Relaxed structures: amorphous In63Sn30Zn7 oxide

A learned potential made each cell by melting and quenching, and DFT then relaxed it at 0 K.

A cell of the glass, with its volume free (In24O61Sn11Zn3), relaxed in r2SCAN+rVV10:
99
Lattice="10.898 0 0 0 10.898 0 0 0 10.898" pbc="T T T"
O 3.068 6.782 0.058
O 10.829 7.256 0.095
In 5.74 4.174 0.207
O 8.121 8.384 0.414
O 6.585 0.412 0.491
O 4.198 2.798 0.533
Zn 8.19 10.315 0.592
In 9.201 3.888 0.663
In 1.354 5.79 0.832
O 1.397 9.475 0.777
O 3.738 0.139 0.937
Sn 6.385 7.338 0.912
O 5.085 8.793 0.886
In 3.085 8.55 1.397
Sn 2.807 1.872 1.645
O 7.345 3.646 1.641
Sn 9.505 7.302 1.573
O 5.273 5.737 1.824
O 10.42 5.411 1.91
In 10.867 10.595 1.924
O 2.112 3.89 2.059
O 7.779 6.513 2.119
O 10.043 2.708 2.184
In 5.373 10.719 2.205
O 8.813 0.039 2.415
O 2.148 6.901 2.564
O 1.411 0.924 2.738
O 10.289 8.679 2.728
In 8.261 2.073 3.033
In 3.594 5.164 3.007
O 6.54 9.181 3.195
In 0.321 3.972 3.35
In 6.856 5.113 3.39
O 3.54 9.592 3.354
O 6.486 0.991 3.538
O 3.854 1.554 3.46
O 5.033 4.345 4.225
Sn 7.728 10.389 4.322
Sn 2.522 0.27 4.435
Zn 5.441 2.436 4.517
O 7.474 3.338 4.51
O 1.888 4.947 4.509
O 8.603 5.633 4.534
O 3.77 6.91 4.63
Sn 1.79 6.993 4.586
In 5.006 8.665 4.648
Zn 10.584 8.911 4.651
O 6.237 6.935 4.917
O 0.647 10.489 4.858
O 8.852 1.007 4.957
O 10.749 6.997 5.013
O 10.538 3.411 5.257
O 1.798 1.766 5.607
O 8.857 9.14 5.553
In 8.087 7.184 5.788
O 6.337 9.918 5.818
Sn 8.674 4.173 5.905
In 10.641 1.246 5.96
O 3.686 10.34 5.993
In 4.914 5.79 6.107
O 1.73 8.246 6.161
In 1.904 3.692 6.269
O 5.811 1.928 6.358
O 3.845 4.128 6.761
O 6.788 4.901 7.031
Sn 5.3 0.19 7.115
O 9.387 5.782 7.201
In 0.192 7.12 7.209
O 9.188 3.099 7.47
O 1.305 5.322 7.498
O 4.012 7.014 7.639
O 7.439 7.8 7.688
In 2.911 9.035 7.671
In 8.47 9.628 7.739
O 9.858 0.51 7.871
In 5.448 3.364 7.875
O 1.152 2.551 8.227
O 7.051 0.166 8.377
O 10.067 8.493 8.433
O 4.627 9.811 8.548
O 4.341 1.609 8.66
In 10.677 4.215 8.677
In 7.774 6.001 8.709
In 8.196 1.856 8.792
O 1.663 7.675 8.833
O 1.479 10.341 8.879
Sn 2.935 6.053 9.03
Sn 0.325 1.025 9.428
O 4.253 4.523 9.375
O 6.797 3.213 9.495
In 2.868 2.92 9.623
O 9.281 5.149 9.941
O 9.81 2.412 10.05
O 1.54 4.684 9.981
Sn 0.454 8.907 9.963
In 4.973 0.232 10.14
O 6.455 6.055 10.302
O 10.116 10.541 10.674
O 1.623 1.746 10.842

A cell of the glass, with its volume free (In24O62Sn12Zn2), relaxed in r2SCAN+rVV10:
100
Lattice="10.917 0 0 0 10.917 0 0 0 10.917" pbc="T T T"
O 5.101 4.203 0.101
O 8.109 9.577 0.529
Sn 1.693 8.386 0.637
O 6.285 1.798 0.774
O 5.72 7.227 0.863
Sn 7.798 0.529 1.071
O 2.615 3.715 1.216
O 8.286 4.159 1.245
O 10.836 6.797 1.204
In 1.604 1.913 1.316
In 7.097 5.795 1.415
O 10.785 3.32 1.452
O 2.553 6.471 1.525
In 9.474 8.387 1.623
In 4.88 10.171 1.782
In 4.726 3.183 1.865
O 3.642 0.938 2.046
O 3.153 8.916 1.981
In 0.843 5.115 2.072
O 9.217 1.329 2.216
O 0.578 9.361 2.167
In 4.369 7.067 2.523
O 6.682 0 2.739
O 5.382 5.208 2.725
O 8.051 7.221 2.759
Sn 9.081 3.256 2.912
O 1.338 1.399 3.313
O 9.177 9.573 3.325
O 5.3 8.787 3.436
In 10.435 0.229 3.549
O 7.22 3.051 3.552
O 10.053 4.864 3.653
In 1.739 8.676 3.737
O 4.452 2.772 3.825
O 1.893 4.708 3.818
In 7.327 9.032 3.899
Sn 3.343 1.107 4.034
Zn 8.884 6.262 4.278
Zn 6.753 1.367 4.432
O 3.337 7.37 4.437
O 10.034 2.152 4.617
In 5.697 4.381 4.663
In 0.93 3.145 4.807
O 2.682 10.165 4.836
O 7.152 5.841 5.103
O 0.712 7.486 5.137
O 4.963 0.413 5.169
Sn 2.192 5.942 5.37
In 4.447 9.114 5.497
O 10.856 10.407 5.499
O 7.875 0.378 5.731
O 2.452 1.928 5.683
O 8.9 7.779 5.722
O 3.835 4.68 5.838
O 6.464 8.746 5.861
O 6.33 2.839 6.008
O 0.825 4.622 6.318
In 1.681 0.075 6.619
In 9.593 1.225 6.561
Sn 10.5 8.584 6.607
In 4.704 1.804 6.778
Sn 7.24 7.021 6.778
O 2.736 6.627 7.113
O 9.294 3.177 7.276
In 7.219 10.199 7.385
In 7.244 3.936 7.496
O 5.912 5.692 7.45
Sn 10.288 4.919 7.599
O 8.455 5.643 7.621
O 1.148 9.267 7.679
O 4.193 9.251 7.666
Sn 4.019 5.18 7.824
O 9.365 10.126 7.794
O 3.169 0.809 7.891
O 0.402 1.273 7.88
O 10.624 6.973 7.991
O 4.913 3.338 8.218
O 5.903 0.664 8.354
O 7.175 8.344 8.353
In 2.659 8.006 8.579
O 2.461 4.235 8.946
In 2.094 2.23 9.047
Sn 4.244 10.607 9.274
O 7.448 3.307 9.445
O 4.108 6.505 9.375
In 10.508 10.787 9.504
O 10.407 4.763 9.622
Sn 5.67 2.57 9.939
Sn 10.363 6.842 10.039
O 1.522 6.933 10.072
O 2.728 9.486 10.126
O 3.922 1.526 10.218
O 9.003 1.14 10.388
In 6.798 8.257 10.361
O 1.021 1.144 10.469
O 10.738 8.919 10.538
In 9.27 3.235 10.561
In 3.173 5.271 10.748
O 5.504 9.945 10.704
O 8.466 6.925 10.763

A cell of the glass, with its volume free (In24O61Sn11Zn3), relaxed in r2SCAN+rVV10:
99
Lattice="10.8825 0 0 0 10.8825 0 0 0 10.8825" pbc="T T T"
Sn 8.464 2.734 0.015
In 3.115 6.705 0.015
O 3.965 1.21 0.206
O 9.202 9.141 0.215
In 0.225 5.137 0.305
O 3.792 8.715 0.307
In 5.875 4.724 0.395
In 8.055 7.452 0.809
In 0.339 8.871 0.796
O 1.669 3.534 0.944
O 7.018 1.325 1.113
O 1.287 6.862 1.091
O 7.894 4.367 1.195
O 1.721 10.387 1.222
O 6.611 8.961 1.298
O 9.675 1.985 1.491
O 4.605 6.302 1.59
O 4.984 3.553 1.921
In 5.071 1.443 2.023
Sn 4.8 8.559 2.077
O 10.564 4.772 2.41
In 0.483 2.751 2.556
O 8.943 6.987 2.581
O 4.149 10.505 2.581
O 0.467 8.876 2.835
In 8.248 1.342 2.883
Sn 8.573 5.006 3.028
O 3.05 8.083 3.113
Sn 2.166 10.119 3.128
In 1.406 6.66 3.162
Sn 4.703 5.01 3.317
O 8.471 10.254 3.341
O 1.171 0.975 3.463
O 6.659 5.588 3.512
O 2.532 4.905 3.696
O 6.286 1.008 3.81
O 8.059 3.156 3.882
In 9.626 8.588 3.901
O 5.573 8.482 3.968
O 10.58 2.877 4.628
O 4.541 3.375 4.599
In 6.812 9.963 4.58
O 0.289 7.25 4.766
O 4.556 6.195 4.974
O 8.835 5.358 5.09
O 2.394 9.77 5.06
O 8.003 8.135 5.257
In 3.915 8.244 5.3
In 0.395 1.033 5.445
Sn 2.837 4.037 5.525
In 6.62 6.529 5.476
O 10.272 9.961 5.533
In 5.684 1.935 5.575
O 2.273 2.158 5.783
Sn 8.928 3.397 5.753
O 4.506 0.159 5.977
In 10.509 6.071 6.253
In 1.069 8.987 6.486
O 7.376 10.761 6.559
O 7.223 2.874 6.662
O 1.276 4.808 6.659
O 2.551 7.588 6.723
O 5.568 8.336 6.835
In 8.788 9.089 6.938
O 9.973 2.03 7.022
O 3.961 4.56 7.071
O 1.276 0.136 7.229
Sn 3.067 1.112 7.315
O 9.563 4.635 7.468
O 6.562 5.708 7.549
O 10.553 7.751 7.467
O 4.964 1.89 7.73
In 5.557 10.423 7.698
Zn 8.514 1.007 7.828
In 2.753 5.978 7.945
In 0.306 3.406 8.184
In 5.602 3.832 8.161
O 2.285 2.798 8.411
O 8.095 7.641 8.365
O 9.535 10.2 8.507
O 3.624 10.502 8.611
Sn 6.056 7.512 8.67
Zn 0.322 0.018 9
In 8.356 5.516 8.967
O 4.246 6.831 9.155
Zn 9.944 8.23 9.301
O 6.298 9.473 9.362
O 7.173 3.844 9.648
O 8.137 1.202 9.676
O 1.763 5.459 9.691
O 1.148 9.128 9.758
O 1.521 1.055 10.048
O 10.069 3.665 9.986
O 4.349 4.01 10.004
Sn 2.794 2.726 10.391
O 6.738 6.478 10.381
O 9.641 6.496 10.387
Sn 2.844 10.387 10.463
In 7.492 10.425 10.808

A cell of the glass, with its volume free (In24O63Sn12Zn3), relaxed in r2SCAN+rVV10:
102
Lattice="10.9519 0 0 0 10.9519 0 0 0 10.9519" pbc="T T T"
O 7.91 1.086 0.09
Sn 0.013 4.637 0.286
O 8.92 4.278 0.435
In 4.252 4.252 0.559
O 5.04 0.128 0.68
In 10.516 8.371 0.73
In 7.754 6.02 1.042
O 1.511 7.946 1.142
O 10.901 10.445 1.098
O 5.727 2.604 1.151
O 3.014 2.949 1.561
O 5.909 5.11 1.606
Sn 5.977 9.474 1.644
O 3.3 6.025 1.774
O 9.339 7.16 1.976
O 0.406 4.751 2.242
In 4.262 1.473 2.402
O 6.798 7.607 2.431
O 4.363 8.535 2.439
O 7.666 10.128 2.544
In 6.839 3.394 2.725
In 5.013 6.495 2.931
Zn 2.053 7.279 2.854
In 0.665 10.888 2.989
In 1.678 3.253 3.07
O 10.904 1.972 3.217
O 8.121 4.902 3.177
Sn 8.416 8.448 3.449
O 5.173 10.77 3.398
O 2.463 1.123 3.544
O 10.341 9.113 3.462
In 10.016 5.644 3.605
O 8.046 1.987 3.74
O 2 9.2 3.688
O 5.195 2.752 3.846
O 0.714 6.757 4.29
Sn 3.952 9.32 4.288
In 7.087 0.238 4.382
O 3.588 7.159 4.621
O 5.636 5.533 4.715
Sn 9.734 2.341 4.77
O 2.503 4.081 4.793
O 8.713 6.934 4.822
Sn 0.483 8.704 5.126
Zn 7.567 5.221 5.172
O 8.17 9.553 5.156
O 9.857 4.266 5.333
O 0.528 10.738 5.258
O 5.607 8.708 5.374
In 4.621 3.65 5.602
In 2.263 1.087 5.651
In 2.085 5.939 5.698
O 3.443 10.272 6.002
O 6.064 0.803 6.07
O 0.412 2.141 6.125
Sn 5.045 6.908 6.181
O 8.862 1.266 6.263
O 6.815 3.887 6.544
O 1.759 7.947 6.456
In 8.296 8.054 6.664
O 3.617 2.158 6.836
O 3.883 5.314 6.871
O 10.32 8.909 6.967
In 10.453 0.178 7.112
O 6.791 6.526 7.05
In 5.527 10.13 7.211
In 7.192 2.016 7.326
In 0.074 3.823 7.28
O 1.079 5.613 7.605
O 9.312 6.488 7.729
O 4.512 8.088 7.794
In 2.63 9.226 7.827
O 1.424 0.13 8.045
O 7.175 9.046 8.152
In 7.736 5.088 8.344
O 9.395 3.716 8.489
O 1.683 3.061 8.574
Sn 10.828 7.363 8.627
Sn 2.972 1.517 8.721
In 2.839 4.776 8.659
O 4.019 10.669 8.675
O 6.57 0.547 8.766
O 9.666 0.776 9.044
O 7.09 3.099 9.327
O 1.736 7.905 9.267
In 5.844 7.712 9.463
O 4.341 2.668 9.722
O 9.979 9.003 9.74
In 8.159 10.207 9.7
O 4.211 5.765 9.926
O 7.153 6.221 9.995
Sn 8.932 2.601 10.155
In 0.384 0.539 10.346
Sn 5.99 1.607 10.397
O 10.466 6.437 10.44
O 2.392 0.688 10.559
O 1.864 5.085 10.583
Zn 3.596 10.168 10.623
O 4.198 8.381 10.69
O 10.846 2.607 10.833
Sn 2.767 6.972 10.914
O 6.913 8.995 10.889

A cell of the glass, with its volume free (In24O62Sn12Zn2), relaxed in r2SCAN+rVV10:
100
Lattice="10.8511 0 0 0 10.8511 0 0 0 10.8511" pbc="T T T"
In 3.954 5.181 0.041
In 10.519 0.179 0.061
O 2.234 8.249 0.176
Zn 10.138 2.997 0.345
In 6.841 3.637 0.281
O 8.332 0.551 0.373
Sn 2.834 2.139 0.507
Zn 0.711 5.055 0.609
Sn 9.375 7.792 0.835
O 5.893 9.65 0.815
O 5.952 1.858 1.034
O 3.524 0.229 1.154
O 5.111 6.611 1.258
O 2.365 5.755 1.406
O 10.303 1.462 1.714
O 3.891 3.677 1.726
O 8.201 6.483 2.023
Sn 1.938 7.752 2.032
O 10.436 4.319 2.061
O 8.997 9.28 2.175
O 2.055 1.956 2.341
O 6.602 4.184 2.281
O 10.786 7.342 2.322
O 0.974 9.697 2.373
In 8.583 0.46 2.486
Sn 6.348 6.121 2.823
In 5.406 9.75 2.842
Sn 2.423 0.06 2.936
In 5.453 2.459 3.021
O 3.437 8.897 3.036
In 0.351 2.74 3.203
Sn 2.951 4.769 3.213
In 9.727 5.834 3.339
O 6.698 0.504 3.393
O 1.988 6.604 3.717
O 6.23 8 3.693
O 4.562 5.849 3.85
O 4.118 0.507 3.938
In 10.353 9.005 3.854
O 9.412 2.447 4.245
O 1.505 4.046 4.369
O 4.02 3.259 4.492
O 9.311 10.707 4.542
O 1.266 1 4.616
O 7.133 5.489 4.782
O 6.601 2.804 4.885
O 9.256 7.511 4.868
In 3.259 7.689 4.875
O 9.907 4.92 5.187
O 1.261 8.802 5.183
Sn 8.278 3.745 5.394
In 6.987 0.747 5.498
In 3.243 1.496 5.642
In 5.073 4.747 5.634
In 7.184 7.697 5.551
Sn 10.297 1.198 5.704
O 3.202 5.822 6.21
O 6.883 9.65 6.183
O 4.043 8.727 6.423
In 1.631 4.394 6.481
O 8.475 1.835 6.59
O 5.181 1.072 6.729
In 9.942 6.484 6.65
O 0.283 2.737 6.792
O 5.715 6.563 6.885
Sn 1.198 9.529 7.01
O 2.422 0.27 7.191
O 10.571 0.011 7.3
O 2.989 2.837 7.387
O 8.384 4.412 7.375
O 5.652 3.995 7.492
O 8.116 7.137 7.541
In 5.369 9.92 7.639
O 0.634 5.693 7.716
O 10.558 8.236 7.721
In 3.829 7.115 7.847
Sn 6.916 5.545 8.146
Sn 4.823 2.353 8.34
In 1.232 1.683 8.359
O 2.242 8.665 8.467
In 8.643 2.591 8.565
In 8.806 8.953 8.669
O 7.175 10.208 8.873
O 4.816 8.483 9.197
O 4.666 0.416 9.341
O 6.674 2.181 9.292
O 2.938 5.987 9.318
In 1.065 7.147 9.326
O 10.259 1.715 9.47
O 4.055 3.127 10.046
O 6.106 5.427 9.958
O 1.773 0.651 10.149
O 7.993 7.702 10.233
In 3.216 9.855 10.173
O 8.675 3.846 10.285
O 10.254 9.126 10.302
Sn 6.484 0.41 10.518
O 10.532 6.424 10.64
O 1.292 3.335 10.741
In 6.038 7.779 10.708
